Relaxed crystal structures

Y3InB (Pm-3m), no spin, relaxed in r2SCAN:
{"group": "Pm-3m", "cell": {"a": 5.049}, "sites": [["Y", "3c", 0, 0.5, 0.5], ["In", "1a", 0, 0, 0], ["B", "1b", 0.5, 0.5, 0.5]]}

Y6Al2BC (Fm-3m), relaxed in r2SCAN:
{"group": "Fm-3m", "cell": {"a": 9.906}, "sites": [["Y", "24e", 0.2471, 0, 0], ["Al", "8c", 0.25, 0.25, 0.25], ["C", "4a", 0, 0, 0], ["B", "4b", 0.5, 0.5, 0.5]]}

Y3AlSi5 (P-62m), relaxed in PBEsol:
{"group": "P-62m", "cell": {"a": 7.113, "c": 3.881}, "sites": [["Y", "3f", 0.3449, 0, 0], ["Al", "1b", 0, 0, 0.5], ["Si", "2d", "1/3", "2/3", 0.5], ["Si", "3g", 0.664, 0, 0.5]]}

Y3Al5Si (P-62m), relaxed in PBEsol:
{"group": "P-62m", "cell": {"a": 7.558, "c": 3.7}, "sites": [["Y", "3f", 0.3243, 0, 0], ["Si", "1b", 0, 0, 0.5], ["Al", "2d", "1/3", "2/3", 0.5], ["Al", "3g", 0.6713, 0, 0.5]]}

Y6Al2C (Fm-3m), relaxed in r2SCAN:
{"group": "Fm-3m", "cell": {"a": 9.705}, "sites": [["Y", "24e", 0.2458, 0, 0], ["Al", "8c", 0.25, 0.25, 0.25], ["C", "4a", 0, 0, 0]]}

Y2ScAlN (P4/mmm), relaxed in r2SCAN:
{"group": "P4/mmm", "cell": {"a": 4.768, "c": 4.438}, "sites": [["Al", "1a", 0, 0, 0], ["Sc", "1c", 0.5, 0.5, 0], ["Y", "2e", 0, 0.5, 0.5], ["N", "1d", 0.5, 0.5, 0.5]]}

Y2ScAlO (P4/mmm), relaxed in r2SCAN:
{"group": "P4/mmm", "cell": {"a": 4.754, "c": 4.35}, "sites": [["Al", "1a", 0, 0, 0], ["Sc", "1c", 0.5, 0.5, 0], ["Y", "2e", 0, 0.5, 0.5], ["O", "1d", 0.5, 0.5, 0.5]]}

Y6Al2O (Fm-3m), relaxed in PBEsol:
{"group": "Fm-3m", "cell": {"a": 9.453}, "sites": [["Y", "24e", 0.247, 0, 0], ["Al", "8c", 0.25, 0.25, 0.25], ["O", "4a", 0, 0, 0]]}

Y6Al2CH (Fm-3m), relaxed in r2SCAN:
{"group": "Fm-3m", "cell": {"a": 9.645}, "sites": [["Y", "24e", 0.2449, 0, 0], ["Al", "8c", 0.25, 0.25, 0.25], ["C", "4a", 0, 0, 0], ["H", "4b", 0.5, 0.5, 0.5]]}

Y3AlSi5 (I41md), relaxed in PBEsol:
{"group": "I4_1md", "cell": {"a": 4.005, "c": 42.858}, "sites": [["Y", "4a", 0, 0, 0], ["Y", "4a", 0, 0, 0.3309], ["Y", "4a", 0, 0, 0.6608], ["Si", "4a", 0, 0, 0.136], ["Al", "4a", 0, 0, 0.1919], ["Si", "4a", 0, 0, 0.4717], ["Si", "4a", 0, 0, 0.5266], ["Si", "4a", 0, 0, 0.804], ["Si", "4a", 0, 0, 0.8581]]}

Y3AlGeSi4 (I41md), relaxed in r2SCAN:
{"group": "I4_1md", "cell": {"a": 4.031, "c": 44.332}, "sites": [["Y", "4a", 0, 0, 0], ["Y", "4a", 0, 0, 0.3354], ["Y", "4a", 0, 0, 0.6644], ["Si", "4a", 0, 0, 0.1393], ["Al", "4a", 0, 0, 0.1939], ["Si", "4a", 0, 0, 0.4728], ["Si", "4a", 0, 0, 0.5262], ["Ge", "4a", 0, 0, 0.8068], ["Si", "4a", 0, 0, 0.8623]]}

YBeAl (P-6m2), relaxed in PBEsol:
{"group": "P-6m2", "cell": {"a": 4.246, "c": 3.558}, "sites": [["Y", "1a", 0, 0, 0], ["Al", "1d", "1/3", "2/3", 0.5], ["Be", "1f", "2/3", "1/3", 0.5]]}

YBeAl (P-6m2), relaxed in r2SCAN:
{"group": "P-6m2", "cell": {"a": 4.281, "c": 7.188}, "sites": [["Y", "1a", 0, 0, 0], ["Y", "1b", 0, 0, 0.5], ["Al", "2h", "1/3", "2/3", 0.2614], ["Be", "2i", "2/3", "1/3", 0.2092]]}

Y3Be3Al2Si (P-62m), relaxed in r2SCAN:
{"group": "P-62m", "cell": {"a": 7.071, "c": 3.898}, "sites": [["Y", "3g", 0.323, 0, 0.5], ["Be", "3f", 0.6766, 0, 0], ["Al", "2c", "1/3", "2/3", 0], ["Si", "1a", 0, 0, 0]]}

Y4Be4Al3Si (P-6m2), relaxed in r2SCAN:
{"group": "P-6m2", "cell": {"a": 8.253, "c": 3.835}, "sites": [["Si", "1a", 0, 0, 0], ["Al", "3j", 0.5013, 0.4987, 0], ["Be", "3j", 0.1626, 0.8374, 0], ["Be", "1e", "2/3", "1/3", 0], ["Y", "3k", 0.8395, 0.1605, 0.5], ["Y", "1d", "1/3", "2/3", 0.5]]}
